Relaxed crystal structures

Nb2NSe2 (R-3m), relaxed in r2SCAN+rVV10:
{"group": "R-3m", "cell": {"a": 3.219, "c": 28.243}, "sites": [["N", "3a", 0, 0, 0], ["Nb", "6c", 0, 0, 0.2882], ["Se", "6c", 0, 0, 0.1083]]}

Nb3SiSe6 (Pnma), relaxed in r2SCAN+rVV10:
{"group": "Pnma", "cell": {"a": 6.019, "b": 12.986, "c": 11.113}, "sites": [["Nb", "4c", 0.5306, 0.25, 0.8106], ["Nb", "4c", 0.3109, 0.25, 0.036], ["Nb", "4c", 0.3315, 0.25, 0.3329], ["Si", "4c", 0.4235, 0.25, 0.5725], ["Se", "8d", 0.2025, 0.1205, 0.849], ["Se", "8d", 0.1543, 0.1182, 0.1837], ["Se", "8d", 0.1513, 0.1228, 0.5012]]}

NbSeS (P321), relaxed in r2SCAN+rVV10:
{"group": "P321", "cell": {"a": 9.012, "c": 13.063}, "sites": [["Nb", "2c", 0, 0, 0.2367], ["Nb", "6g", 0.2871, 0.8578, 0.2368], ["Nb", "6g", 0.7137, 0.1423, 0.2369], ["Se", "2d", "1/3", "2/3", 0.3688], ["Se", "6g", 0.1895, 0.2391, 0.3679], ["Se", "6g", 0.4764, 0.0961, 0.3687], ["S", "2d", "1/3", "2/3", 0.121], ["S", "6g", 0.1897, 0.239, 0.1221], ["S", "6g", 0.4766, 0.0962, 0.1213]]}

NbSeS (P321), relaxed in rev-vdW-DF2:
{"group": "P321", "cell": {"a": 8.97, "c": 12.838}, "sites": [["Nb", "2c", 0, 0, 0.2341], ["Nb", "6g", 0.2878, 0.8594, 0.2341], ["Nb", "6g", 0.7153, 0.1435, 0.2355], ["Se", "2d", "1/3", "2/3", 0.3693], ["Se", "6g", 0.1894, 0.2393, 0.3692], ["Se", "6g", 0.4765, 0.0956, 0.3707], ["S", "2d", "1/3", "2/3", 0.1164], ["S", "6g", 0.1907, 0.2394, 0.1178], ["S", "6g", 0.4782, 0.0968, 0.1168]]}

Nb2CSeS (P321), relaxed in r2SCAN+rVV10:
{"group": "P321", "cell": {"a": 8.728, "c": 18.214}, "sites": [["C", "2c", 0, 0, 0.2427], ["C", "6g", 0.2859, 0.8574, 0.2428], ["C", "6g", 0.7141, 0.1427, 0.2426], ["Nb", "2d", "1/3", "2/3", 0.1771], ["Nb", "6g", 0.1903, 0.2386, 0.177], ["Nb", "6g", 0.4766, 0.0953, 0.1768], ["Nb", "2d", "2/3", "1/3", 0.3058], ["Nb", "6g", 0.8096, 0.7614, 0.3059], ["Nb", "6g", 0.5235, 0.9047, 0.306], ["Se", "2d", "1/3", "2/3", 0.4055], ["Se", "6g", 0.1898, 0.2386, 0.4048], ["Se", "6g", 0.4766, 0.096, 0.4053], ["S", "2d", "2/3", "1/3", 0.0882], ["S", "6g", 0.8102, 0.7614, 0.089], ["S", "6g", 0.5235, 0.904, 0.0884]]}

Nb2CTeSe (P321), relaxed in r2SCAN+rVV10:
{"group": "P321", "cell": {"a": 8.907, "c": 19.481}, "sites": [["C", "2c", 0, 0, 0.2378], ["C", "6g", 0.286, 0.8574, 0.2378], ["C", "6g", 0.7141, 0.1427, 0.2377], ["Nb", "2d", "1/3", "2/3", 0.1778], ["Nb", "6g", 0.1903, 0.2385, 0.1777], ["Nb", "6g", 0.4766, 0.0953, 0.1776], ["Nb", "2d", "2/3", "1/3", 0.2943], ["Nb", "6g", 0.8097, 0.7616, 0.2943], ["Nb", "6g", 0.5236, 0.9046, 0.2945], ["Te", "2d", "1/3", "2/3", 0.4011], ["Te", "6g", 0.1897, 0.2385, 0.4005], ["Te", "6g", 0.4765, 0.0959, 0.4008], ["Se", "2d", "2/3", "1/3", 0.0873], ["Se", "6g", 0.8102, 0.7614, 0.088], ["Se", "6g", 0.5235, 0.904, 0.0875]]}

Nb14C6NTe7Se7 (P321), relaxed in r2SCAN+rVV10:
{"group": "P321", "cell": {"a": 8.91, "c": 19.437}, "sites": [["N", "2c", 0, 0, 0.2383], ["C", "6g", 0.287, 0.8573, 0.238], ["C", "6g", 0.7133, 0.1432, 0.2376], ["Nb", "2d", "1/3", "2/3", 0.1778], ["Nb", "6g", 0.1937, 0.2429, 0.1787], ["Nb", "6g", 0.4765, 0.0954, 0.1772], ["Nb", "2d", "2/3", "1/3", 0.2945], ["Nb", "6g", 0.8087, 0.76, 0.2936], ["Nb", "6g", 0.523, 0.9044, 0.2949], ["Te", "2d", "1/3", "2/3", 0.4017], ["Te", "6g", 0.1893, 0.2382, 0.4005], ["Te", "6g", 0.4747, 0.0958, 0.4005], ["Se", "2d", "2/3", "1/3", 0.0868], ["Se", "6g", 0.8113, 0.7625, 0.0887], ["Se", "6g", 0.5246, 0.9039, 0.0876]]}

Nb14C6NTe7Se7 (P3), relaxed in r2SCAN+rVV10:
{"group": "P3", "cell": {"a": 8.908, "c": 9.407}, "sites": [["N", "1a", 0, 0, 0.0007], ["C", "3d", 0.2867, 0.857, 0.0003], ["C", "3d", 0.7135, 0.1434, -0.0001], ["Nb", "1b", "1/3", "2/3", 0.876], ["Nb", "3d", 0.1933, 0.2417, 0.8776], ["Nb", "3d", 0.476, 0.0953, 0.8754], ["Nb", "1c", "2/3", "1/3", 0.1171], ["Nb", "3d", 0.8088, 0.7609, 0.1153], ["Nb", "3d", 0.5236, 0.9046, 0.1175], ["Te", "1b", "1/3", "2/3", 0.3378], ["Te", "3d", 0.1899, 0.2376, 0.3371], ["Te", "3d", 0.4745, 0.0951, 0.3364], ["Se", "1c", "2/3", "1/3", 0.6889], ["Se", "3d", 0.8104, 0.7628, 0.6908], ["Se", "3d", 0.525, 0.9048, 0.6899]]}

Nb2CTeSe (P3m1), no spin, relaxed in r2SCAN+rVV10:
{"group": "P3m1", "cell": {"a": 3.365, "c": 9.439}, "sites": [["C", "1a", 0, 0, 0.003], ["Nb", "1b", "1/3", "2/3", 0.8722], ["Nb", "1c", "2/3", "1/3", 0.1175], ["Te", "1b", "1/3", "2/3", 0.3325], ["Se", "1a", 0, 0, 0.6866]]}
